Relaxed surfaces of AsTeSe3 (P21/m)

Miller indices refer to the conventional cell with roughly a = 7.5 Å, b = 3.8 Å, c = 9.8 Å, beta = 90.3°. A slab's termination, or an adsorbate's site, needn't be the most stable one. Unless it was free, the lattice is the bulk crystal's, which may come from another functional.

A (101) slab (6 As, 18 Se and 6 Te atoms), relaxed in r2SCAN+rVV10 with the first 10 atoms held:
30
Lattice="3.771 0 0 0 11.9638 0 0 0 29.4392" pbc="T T F"
Se 2.828 1.225 12.95
As 0.943 10.805 13.25
Te 0.943 3.444 13.272
Se 2.828 5.32 13.324
Se 2.828 9.205 13.633
Se 0.943 7.394 15.806
Se 0.943 11.278 16.115
Te 2.828 1.191 16.167
As 2.828 5.793 16.19
Se 0.943 3.409 16.489
Se 2.828 0.834 7.258
Te 0.943 10.961 7.265
Se 2.828 4.557 7.795
As 0.943 6.177 7.841
Se 2.828 8.708 7.8
Se 0.943 2.724 9.894
Se 0.943 6.475 10.275
As 2.828 1.194 10.384
Te 2.828 8.609 10.379
Se 0.943 10.665 10.61
Se 2.828 5.933 18.829
As 0.943 3.441 19.055
Te 0.943 7.989 19.061
Se 2.828 10.123 19.164
Se 2.828 1.911 19.546
Se 0.943 0.078 21.644
Se 0.943 7.89 21.639
As 2.828 10.422 21.598
Se 0.943 3.8 22.181
Te 2.828 5.638 22.174

A (101) slab (6 As, 18 Se and 6 Te atoms), relaxed in r2SCAN+rVV10 with the first 10 atoms held:
30
Lattice="3.771 0 0 0 11.9638 0 0 0 29.5483" pbc="T T F"
Se 0.943 2.759 12.95
As 2.828 1.158 13.334
Se 0.943 6.644 13.259
Te 2.828 8.52 13.311
Se 0.943 10.738 13.633
Se 2.828 1.225 15.915
Te 0.943 3.444 16.237
As 0.943 10.805 16.214
Se 2.828 5.32 16.289
Se 2.828 9.205 16.598
Se 0.943 10.386 6.778
As 2.828 8.839 7.203
Se 0.943 6.34 7.675
Te 2.828 4.166 7.867
Se 0.943 2.326 8.211
Se 2.828 8.728 9.71
As 0.943 6.616 10.139
Te 0.943 10.955 10.319
Se 2.828 0.818 10.486
Se 2.828 4.83 10.496
Se 0.943 7.134 19.053
Se 0.943 11.146 19.063
Te 2.828 1.008 19.23
As 2.828 5.348 19.409
Se 0.943 3.236 19.838
Se 2.828 9.638 21.338
Te 0.943 7.798 21.681
Se 2.828 5.624 21.874
As 0.943 3.124 22.346
Se 2.828 1.578 22.771

A (100) slab (4 As, 12 Se and 4 Te atoms), relaxed in r2SCAN+rVV10 with the first 8 atoms held:
20
Lattice="3.771 0 0 0 9.3594 0 0 0 27.8919" pbc="T T F"
Te 2.828 7.582 11.691
Se 2.828 3.224 12.032
Se 0.943 9.119 13.322
As 2.828 1.812 14.57
Se 2.828 6.074 14.69
Se 0.943 3.305 15.265
As 0.943 7.566 15.385
Se 2.828 0.26 16.633
As 2.828 1.619 6.904
Se 2.828 6.051 7.101
Se 0.943 3.196 7.214
As 0.943 7.376 8.026
Se 2.828 0.422 9.02
Se 0.943 6.219 10.218
Te 0.943 1.912 10.695
Se 0.943 6.318 17.999
Te 0.943 2.006 18.141
Se 2.828 3.656 19.006
Te 2.828 7.84 19.113
Se 0.943 0.413 20.178

A (102) slab (6 As, 18 Se and 6 Te atoms), relaxed in r2SCAN+rVV10 with the first 10 atoms held:
30
Lattice="3.771 0 0 0 17.5891 0 0 0 25.483" pbc="T T F"
Se 0.943 9.756 11.089
Se 2.828 16.811 11.429
Te 2.828 7.556 11.519
Te 0.943 15.023 12.001
Se 0.943 5.769 12.091
Se 2.828 12.824 12.431
Se 0.943 2 13.085
As 0.943 10.673 13.502
As 2.828 0.617 13.977
Se 2.828 9.29 14.394
Se 0.943 4.101 7.02
Se 2.828 10.715 7.274
Te 0.943 8.959 7.731
Te 2.828 1.992 7.79
Se 0.943 0.276 8.568
Se 2.828 6.817 8.873
Se 0.943 13.293 9.083
As 0.943 4.85 9.325
As 2.828 11.966 10.037
Se 2.828 3.131 10.121
Se 0.943 16.08 15.313
Se 2.828 5.688 15.519
Te 2.828 13.849 15.588
Se 0.943 12 15.995
Te 0.943 3.688 16.143
Se 2.828 1.681 16.399
Se 0.943 8.17 17.504
As 0.943 16.953 17.636
As 2.828 6.576 17.749
Se 2.828 15.675 18.596

A (001) slab (4 As, 12 Se and 4 Te atoms), relaxed in r2SCAN+rVV10 with the first 8 atoms held:
20
Lattice="3.771 0 0 0 7.44 0 0 0 30.2085" pbc="T T F"
As 0.943 0.405 12.228
Te 2.828 4.151 12.207
Se 0.943 2.941 13.643
Se 2.828 7.148 13.719
Se 0.943 0.28 16.489
Se 2.828 4.486 16.566
Te 0.943 3.277 18.001
As 2.828 7.023 17.981
Se 0.943 0.27 7.12
Se 2.828 4.5 7.231
Te 0.943 3.271 8.65
As 2.828 7.017 8.605
Se 2.828 1.648 10.176
Se 0.943 5.781 10.671
Se 2.828 1.647 19.538
Se 0.943 5.779 20.032
As 0.943 0.411 21.604
Te 2.828 4.157 21.559
Se 0.943 2.927 22.978
Se 2.828 7.158 23.088

A (201) slab (8 As, 24 Se and 8 Te atoms), relaxed in r2SCAN+rVV10 with the first 18 atoms held:
40
Lattice="3.771 0 0 0 20.1522 0 0 0 27.144" pbc="T T F"
Se 2.828 5.53 11.066
As 0.943 7.173 11.161
Te 2.828 17.278 11.177
Se 2.828 9.542 11.563
Se 0.943 19.308 12.126
As 2.828 1.525 12.528
Te 0.943 11.573 12.511
Se 0.943 3.168 12.623
Se 2.828 13.354 13.103
Se 0.943 6.798 14.041
Se 2.828 16.984 14.521
Te 2.828 8.58 14.633
As 0.943 18.627 14.616
Se 2.828 0.844 15.018
Se 0.943 10.61 15.581
Te 0.943 2.874 15.967
As 2.828 12.979 15.983
Se 0.943 14.622 16.078
Se 0.943 4.123 7.387
Te 2.828 5.956 7.617
Se 2.828 14.223 7.566
As 0.943 15.759 8.041
Se 0.943 7.827 8.692
Se 2.828 18.184 8.787
Te 0.943 0.364 9.004
As 2.828 10.221 9.15
Se 0.943 11.849 9.228
Se 2.828 2.123 9.594
Se 0.943 15.295 10.47
Se 2.828 4.858 16.674
Se 0.943 18.029 17.55
Se 2.828 8.303 17.916
As 0.943 9.932 17.994
Te 2.828 19.788 18.14
Se 0.943 1.968 18.357
Se 2.828 12.325 18.452
As 2.828 4.393 19.103
Te 0.943 14.196 19.527
Se 0.943 5.929 19.578
Se 2.828 16.029 19.757
